Relaxed crystal structures

IrTe2Br (Pmma), relaxed in r2SCAN+rVV10:
{"group": "Pmma", "cell": {"a": 8.559, "b": 3.969, "c": 6.954}, "sites": [["Ir", "2a", 0, 0, 0], ["Te", "4j", 0.0874, 0.5, 0.2305], ["Br", "2e", 0.25, 0, 0.8109]]}

NaYbTeBr (P4/mmm), relaxed in r2SCAN+rVV10:
{"group": "P4/mmm", "cell": {"a": 4.364, "c": 6.069}, "sites": [["Yb", "1a", 0, 0, 0], ["Te", "1c", 0.5, 0.5, 0], ["Br", "1b", 0, 0, 0.5], ["Na", "1d", 0.5, 0.5, 0.5]]}

IrTeBr (P42/mmc), relaxed in r2SCAN+rVV10:
{"group": "P4_2/mmc", "cell": {"a": 7.776, "c": 5.284}, "sites": [["Ir", "4j", 0.2588, 0, 0], ["Te", "4l", 0.2123, 0, 0.5], ["Br", "4k", 0.2265, 0.5, 0.5]]}

LuTeBr (P4/mmm), relaxed in r2SCAN+rVV10:
{"group": "P4/mmm", "cell": {"a": 4.219, "c": 5.443}, "sites": [["Lu", "1a", 0, 0, 0], ["Te", "1c", 0.5, 0.5, 0], ["Br", "1b", 0, 0, 0.5]]}

Bi3CuTe4Br2 (P31m), relaxed in r2SCAN+rVV10:
{"group": "P31m", "cell": {"a": 7.556, "c": 6.905}, "sites": [["Bi", "3c", 0.6775, 0, 0], ["Te", "3c", 0.3293, 0, 0.2608], ["Te", "1a", 0, 0, 0.7349], ["Br", "2b", "1/3", "2/3", 0.7434], ["Cu", "1a", 0, 0, 0.3643]]}

AgBi3Te4Br2 (C2/m), relaxed in r2SCAN+rVV10:
{"group": "C2/m", "cell": {"a": 22.486, "b": 4.334, "c": 7.308, "beta": 110.52}, "sites": [["Bi", "2a", 0, 0, 0], ["Bi", "4i", 0.6631, 0, 0.0162], ["Ag", "2d", 0, 0.5, 0.5], ["Te", "4i", 0.5875, 0, 0.2749], ["Te", "4i", 0.9151, 0, 0.2606], ["Br", "4i", 0.2513, 0, 0.2558]]}

PtTeBr (P42/mmc), relaxed in r2SCAN+rVV10:
{"group": "P4_2/mmc", "cell": {"a": 7.555, "c": 5.65}, "sites": [["Pt", "4j", 0.2523, 0, 0], ["Te", "4l", 0.2317, 0, 0.5], ["Br", "4k", 0.2381, 0.5, 0.5]]}

BiPt2TeBr2 (Pmmm), relaxed in r2SCAN+rVV10:
{"group": "Pmmm", "cell": {"a": 7.712, "b": 7.603, "c": 5.653}, "sites": [["Pt", "2i", 0.2586, 0, 0], ["Pt", "2n", 0, 0.2552, 0.5], ["Bi", "2m", 0, 0.2329, 0], ["Te", "2j", 0.2223, 0, 0.5], ["Br", "2o", 0.5, 0.2493, 0], ["Br", "2l", 0.2299, 0.5, 0.5]]}
